Relaxed crystal structures

CuGaSi2 (I4/mmm), relaxed in r2SCAN:
{"group": "I4/mmm", "cell": {"a": 3.791, "c": 17.331}, "sites": [["Cu", "4e", 0, 0, 0.1519], ["Ga", "4d", 0, 0.5, 0.25], ["Si", "8g", 0, 0.5, 0.0693]]}

CuGaSi2 (Imm2), relaxed in r2SCAN:
{"group": "Imm2", "cell": {"a": 12.458, "b": 4.039, "c": 5.67}, "sites": [["Si", "2a", 0, 0, 0], ["Ga", "4c", 0.3446, 0, -0.0098], ["Si", "2b", 0, 0.5, 0.2343], ["Si", "4c", 0.3398, 0.5, 0.2726], ["Cu", "4c", 0.2633, 0, 0.4091]]}

LiGaSi2 (Imm2), relaxed in r2SCAN:
{"group": "Imm2", "cell": {"a": 12.124, "b": 4.046, "c": 5.717}, "sites": [["Si", "2a", 0, 0, 0], ["Ga", "4c", 0.3327, 0, -0.0039], ["Si", "2b", 0, 0.5, 0.2525], ["Si", "4c", 0.3432, 0.5, 0.2438], ["Li", "4c", 0.3284, 0, 0.5003]]}

CuGaSi2 (Cmmm), relaxed in r2SCAN:
{"group": "Cmmm", "cell": {"a": 3.88, "b": 172.364, "c": 3.873}, "sites": [["Ga", "2a", 0, 0, 0], ["Cu", "2c", 0.5, 0, 0.5], ["Cu", "4i", 0.5, 0.0094, 0], ["Cu", "4j", 0, 0.0094, 0.5], ["Cu", "4i", 0, 0.019, 0], ["Ga", "4j", 0.5, 0.0188, 0.5], ["Cu", "4i", 0.5, 0.0286, 0], ["Cu", "4j", 0, 0.0286, 0.5], ["Ga", "4i", 0, 0.038, 0], ["Ga", "4j", 0.5, 0.0382, 0.5], ["Ga", "4i", 0, 0.0525, 0], ["Ga", "4j", 0.5, 0.0526, 0.5], ["Cu", "4i", 0.5, 0.0623, 0], ["Cu", "4j", 0, 0.0623, 0.5], ["Ga", "4i", 0, 0.072, 0], ["Ga", "4j", 0.5, 0.0722, 0.5], ["Ga", "4i", 0, 0.0865, 0], ["Ga", "4j", 0.5, 0.0866, 0.5], ["Cu", "4i", 0.5, 0.0961, 0], ["Cu", "4j", 0, 0.0964, 0.5], ["Si", "4i", 0, 0.1047, 0], ["Si", "4i", 0.5, 0.1126, 0], ["Si", "4j", 0.5, 0.1204, 0.5], ["Si", "4j", 0, 0.1282, 0.5], ["Si", "4i", 0, 0.1361, 0], ["Si", "4i", 0.5, 0.144, 0], ["Si", "4j", 0.5, 0.1518, 0.5], ["Si", "4j", 0, 0.1597, 0.5], ["Si", "4i", 0, 0.1675, 0], ["Si", "4i", 0.5, 0.1754, 0], ["Si", "4j", 0.5, 0.1832, 0.5], ["Si", "4j", 0, 0.1911, 0.5], ["Si", "4i", 0, 0.1989, 0], ["Si", "4i", 0.5, 0.2068, 0], ["Si", "4j", 0.5, 0.2147, 0.5], ["Si", "4j", 0, 0.2225, 0.5], ["Si", "4i", 0, 0.2304, 0], ["Si", "4i", 0.5, 0.2382, 0], ["Si", "4j", 0.5, 0.2461, 0.5]]}

CuGaSi2 (P-3m1), relaxed in r2SCAN:
{"group": "P-3m1", "cell": {"a": 3.972, "c": 101.715}, "sites": [["Si", "2c", 0, 0, 0.0116], ["Si", "2d", "1/3", "2/3", 0.0189], ["Si", "2d", "1/3", "2/3", 0.0421], ["Si", "2d", "2/3", "1/3", 0.0495], ["Si", "2d", "2/3", "1/3", 0.0727], ["Si", "2c", 0, 0, 0.08], ["Si", "2c", 0, 0, 0.1032], ["Si", "2d", "1/3", "2/3", 0.1105], ["Si", "2d", "1/3", "2/3", 0.1337], ["Si", "2d", "2/3", "1/3", 0.141], ["Si", "2d", "2/3", "1/3", 0.1643], ["Si", "2c", 0, 0, 0.1716], ["Si", "2c", 0, 0, 0.1948], ["Si", "2d", "1/3", "2/3", 0.2021], ["Si", "2d", "1/3", "2/3", 0.2253], ["Si", "2d", "2/3", "1/3", 0.2326], ["Si", "2d", "2/3", "1/3", 0.2558], ["Si", "2c", 0, 0, 0.2632], ["Si", "2c", 0, 0, 0.2864], ["Si", "2d", "1/3", "2/3", 0.2936], ["Ga", "2d", "1/3", "2/3", 0.3171], ["Cu", "2d", "2/3", "1/3", 0.3284], ["Ga", "2c", 0, 0, 0.3311], ["Cu", "2d", "1/3", "2/3", 0.3431], ["Cu", "2d", "2/3", "1/3", 0.3539], ["Ga", "2c", 0, 0, 0.3591], ["Cu", "2d", "1/3", "2/3", 0.3684], ["Ga", "2d", "2/3", "1/3", 0.3788], ["Ga", "2d", "1/3", "2/3", 0.3925], ["Cu", "2d", "2/3", "1/3", 0.403], ["Ga", "2c", 0, 0, 0.4104], ["Cu", "2d", "1/3", "2/3", 0.4185], ["Cu", "2d", "2/3", "1/3", 0.4286], ["Ga", "2c", 0, 0, 0.4373], ["Cu", "2d", "1/3", "2/3", 0.4445], ["Ga", "2d", "2/3", "1/3", 0.4546], ["Ga", "2d", "1/3", "2/3", 0.469], ["Cu", "2d", "2/3", "1/3", 0.4789], ["Ga", "2c", 0, 0, 0.4866], ["Cu", "2d", "1/3", "2/3", 0.4953]]}

CuGa (P-3m1), relaxed in r2SCAN:
{"group": "P-3m1", "cell": {"a": 4.132, "c": 7.541}, "sites": [["Ga", "2d", "1/3", "2/3", 0.0944], ["Cu", "2d", "2/3", "1/3", 0.2306], ["Ga", "2c", 0, 0, 0.3227], ["Cu", "2d", "1/3", "2/3", 0.4301]]}

CuGa (P4/mmm), relaxed in r2SCAN:
{"group": "P4/mmm", "cell": {"a": 4.019, "c": 8.678}, "sites": [["Ga", "1a", 0, 0, 0], ["Cu", "1c", 0.5, 0.5, 0], ["Cu", "4i", 0, 0.5, 0.1795], ["Ga", "2g", 0, 0, 0.3579], ["Ga", "2h", 0.5, 0.5, 0.3554]]}

CuGaSi2 (Cmmm), relaxed in r2SCAN:
{"group": "Cmmm", "cell": {"a": 3.895, "b": 182.928, "c": 3.871}, "sites": [["Cu", "2a", 0, 0, 0], ["Cu", "2c", 0.5, 0, 0.5], ["Cu", "4i", 0.5, 0.0085, 0], ["Cu", "4j", 0, 0.0085, 0.5], ["Cu", "4i", 0, 0.0174, 0], ["Ga", "4j", 0.5, 0.0173, 0.5], ["Cu", "4i", 0.5, 0.0265, 0], ["Cu", "4j", 0, 0.0265, 0.5], ["Ga", "4i", 0, 0.0353, 0], ["Ga", "4j", 0.5, 0.0355, 0.5], ["Ga", "4i", 0, 0.049, 0], ["Ga", "4j", 0.5, 0.0491, 0.5], ["Cu", "4i", 0.5, 0.0581, 0], ["Cu", "4j", 0, 0.0582, 0.5], ["Ga", "4i", 0, 0.0674, 0], ["Ga", "4j", 0.5, 0.0674, 0.5], ["Ga", "4i", 0, 0.0811, 0], ["Ga", "4j", 0.5, 0.081, 0.5], ["Cu", "4i", 0.5, 0.0903, 0], ["Cu", "4j", 0, 0.0897, 0.5], ["Ga", "4i", 0, 0.0986, 0], ["Si", "4i", 0.5, 0.106, 0], ["Si", "4j", 0.5, 0.1132, 0.5], ["Si", "4j", 0, 0.1206, 0.5], ["Si", "4i", 0, 0.128, 0], ["Si", "4i", 0.5, 0.1354, 0], ["Si", "4j", 0.5, 0.1428, 0.5], ["Si", "4j", 0, 0.1502, 0.5], ["Si", "4i", 0, 0.1576, 0], ["Si", "4i", 0.5, 0.165, 0], ["Si", "4j", 0.5, 0.1724, 0.5], ["Si", "4j", 0, 0.1798, 0.5], ["Si", "4i", 0, 0.1872, 0], ["Si", "4i", 0.5, 0.1945, 0], ["Si", "4j", 0.5, 0.202, 0.5], ["Si", "4j", 0, 0.2093, 0.5], ["Si", "4i", 0, 0.2167, 0], ["Si", "4i", 0.5, 0.2241, 0], ["Si", "4j", 0.5, 0.2315, 0.5], ["Si", "4j", 0, 0.2389, 0.5], ["Si", "4i", 0, 0.2463, 0]]}

CuGaSi2 (P3m1), relaxed in r2SCAN:
{"group": "P3m1", "cell": {"a": 3.929, "c": 105.378}, "sites": [["Si", "1a", 0, 0, 0], ["Si", "1b", "1/3", "2/3", 0.007], ["Si", "1b", "1/3", "2/3", 0.0295], ["Si", "1c", "2/3", "1/3", 0.0366], ["Si", "1c", "2/3", "1/3", 0.059], ["Si", "1a", 0, 0, 0.0662], ["Si", "1a", 0, 0, 0.0886], ["Si", "1b", "1/3", "2/3", 0.0958], ["Si", "1b", "1/3", "2/3", 0.1182], ["Si", "1c", "2/3", "1/3", 0.1254], ["Si", "1c", "2/3", "1/3", 0.1478], ["Si", "1a", 0, 0, 0.155], ["Si", "1a", 0, 0, 0.1774], ["Si", "1b", "1/3", "2/3", 0.1846], ["Si", "1b", "1/3", "2/3", 0.207], ["Si", "1c", "2/3", "1/3", 0.2142], ["Si", "1c", "2/3", "1/3", 0.2366], ["Si", "1a", 0, 0, 0.2437], ["Si", "1a", 0, 0, 0.2661], ["Si", "1b", "1/3", "2/3", 0.2734], ["Si", "1b", "1/3", "2/3", 0.2959], ["Si", "1a", 0, 0, 0.3032], ["Si", "1a", 0, 0, 0.3258], ["Si", "1b", "1/3", "2/3", 0.3331], ["Si", "1b", "1/3", "2/3", 0.3555], ["Si", "1c", "2/3", "1/3", 0.3626], ["Si", "1c", "2/3", "1/3", 0.385], ["Si", "1a", 0, 0, 0.3922], ["Si", "1a", 0, 0, 0.4146], ["Si", "1b", "1/3", "2/3", 0.4218], ["Si", "1b", "1/3", "2/3", 0.4442], ["Si", "1c", "2/3", "1/3", 0.4514], ["Si", "1c", "2/3", "1/3", 0.4738], ["Si", "1a", 0, 0, 0.481], ["Si", "1a", 0, 0, 0.5034], ["Si", "1b", "1/3", "2/3", 0.5106], ["Si", "1b", "1/3", "2/3", 0.533], ["Si", "1c", "2/3", "1/3", 0.5401], ["Si", "1c", "2/3", "1/3", 0.5626], ["Si", "1a", 0, 0, 0.5696], ["Ga", "1a", 0, 0, 0.5926], ["Cu", "1b", "1/3", "2/3", 0.601], ["Ga", "1c", "2/3", "1/3", 0.6086], ["Ga", "1b", "1/3", "2/3", 0.6242], ["Cu", "1c", "2/3", "1/3", 0.6328], ["Cu", "1a", 0, 0, 0.6407], ["Cu", "1b", "1/3", "2/3", 0.6479], ["Ga", "1c", "2/3", "1/3", 0.6568], ["Ga", "1b", "1/3", "2/3", 0.6715], ["Cu", "1c", "2/3", "1/3", 0.6804], ["Ga", "1a", 0, 0, 0.6893], ["Ga", "1c", "2/3", "1/3", 0.7038], ["Cu", "1a", 0, 0, 0.713], ["Cu", "1b", "1/3", "2/3", 0.7205], ["Cu", "1c", "2/3", "1/3", 0.7276], ["Ga", "1a", 0, 0, 0.7369], ["Ga", "1c", "2/3", "1/3", 0.7514], ["Cu", "1a", 0, 0, 0.7604], ["Ga", "1b", "1/3", "2/3", 0.7693], ["Ga", "1a", 0, 0, 0.7838], ["Cu", "1b", "1/3", "2/3", 0.793], ["Cu", "1c", "2/3", "1/3", 0.8004], ["Cu", "1a", 0, 0, 0.8076], ["Ga", "1b", "1/3", "2/3", 0.8169], ["Ga", "1a", 0, 0, 0.8313], ["Cu", "1b", "1/3", "2/3", 0.8403], ["Ga", "1c", "2/3", "1/3", 0.8493], ["Ga", "1b", "1/3", "2/3", 0.8637], ["Cu", "1c", "2/3", "1/3", 0.8731], ["Cu", "1a", 0, 0, 0.8803], ["Cu", "1b", "1/3", "2/3", 0.8876], ["Ga", "1c", "2/3", "1/3", 0.8969], ["Ga", "1b", "1/3", "2/3", 0.9114], ["Cu", "1c", "2/3", "1/3", 0.9203], ["Ga", "1a", 0, 0, 0.9295], ["Ga", "1c", "2/3", "1/3", 0.9439], ["Cu", "1a", 0, 0, 0.9533], ["Cu", "1b", "1/3", "2/3", 0.9622], ["Cu", "1c", "2/3", "1/3", 0.9676], ["Ga", "1a", 0, 0, 0.9772]]}

CuGaSi2 (Cmmm), relaxed in r2SCAN:
{"group": "Cmmm", "cell": {"a": 3.874, "b": 180.427, "c": 3.863}, "sites": [["Ga", "2a", 0, 0, 0], ["Ga", "2c", 0.5, 0, 0.5], ["Cu", "4i", 0.5, 0.0095, 0], ["Cu", "4j", 0, 0.0095, 0.5], ["Cu", "4i", 0, 0.0189, 0], ["Ga", "4j", 0.5, 0.0189, 0.5], ["Cu", "4i", 0.5, 0.0282, 0], ["Cu", "4j", 0, 0.0282, 0.5], ["Ga", "4i", 0, 0.0373, 0], ["Ga", "4j", 0.5, 0.0375, 0.5], ["Ga", "4i", 0, 0.0512, 0], ["Ga", "4j", 0.5, 0.0512, 0.5], ["Cu", "4i", 0.5, 0.0605, 0], ["Cu", "4j", 0, 0.0606, 0.5], ["Ga", "4i", 0, 0.0698, 0], ["Ga", "4j", 0.5, 0.07, 0.5], ["Ga", "4i", 0, 0.0835, 0], ["Ga", "4j", 0.5, 0.0839, 0.5], ["Cu", "4i", 0.5, 0.0936, 0], ["Cu", "4j", 0, 0.0927, 0.5], ["Cu", "4j", 0.5, 0.1021, 0.5], ["Si", "4i", 0, 0.1024, 0], ["Si", "4j", 0, 0.1108, 0.5], ["Si", "4j", 0.5, 0.1185, 0.5], ["Si", "4i", 0.5, 0.126, 0], ["Si", "4i", 0, 0.1335, 0], ["Si", "4j", 0, 0.141, 0.5], ["Si", "4j", 0.5, 0.1485, 0.5], ["Si", "4i", 0.5, 0.1561, 0], ["Si", "4i", 0, 0.1636, 0], ["Si", "4j", 0, 0.1711, 0.5], ["Si", "4j", 0.5, 0.1786, 0.5], ["Si", "4i", 0.5, 0.1861, 0], ["Si", "4i", 0, 0.1936, 0], ["Si", "4j", 0, 0.2012, 0.5], ["Si", "4j", 0.5, 0.2087, 0.5], ["Si", "4i", 0.5, 0.2162, 0], ["Si", "4i", 0, 0.2237, 0], ["Si", "4j", 0, 0.2312, 0.5], ["Si", "4j", 0.5, 0.2387, 0.5], ["Si", "4i", 0.5, 0.2462, 0]]}

CuGaSi2 (C2/m), relaxed in r2SCAN:
{"group": "C2/m", "cell": {"a": 12.661, "b": 3.843, "c": 22.873, "beta": 93.08}, "sites": [["Cu", "4i", 0.0893, 0, 0.1204], ["Cu", "4i", 0.0977, 0, 0.011], ["Cu", "4i", 0.1135, 0, 0.9013], ["Cu", "4i", 0.2936, 0, 0.0355], ["Ga", "4i", 0.0398, 0, 0.8017], ["Ga", "4i", 0.3119, 0, 0.1527], ["Ga", "4i", 0.3055, 0, 0.9235], ["Ga", "4i", 0.4896, 0, 0.061], ["Si", "4i", 0.0921, 0, 0.5088], ["Si", "4i", 0.1118, 0, 0.7064], ["Si", "4i", 0.1628, 0, 0.2185], ["Si", "4i", 0.1735, 0, 0.4186], ["Si", "4i", 0.2964, 0, 0.7256], ["Si", "4i", 0.3574, 0, 0.4373], ["Si", "4i", 0.3772, 0, 0.6353], ["Si", "4i", 0.4389, 0, 0.3471]]}
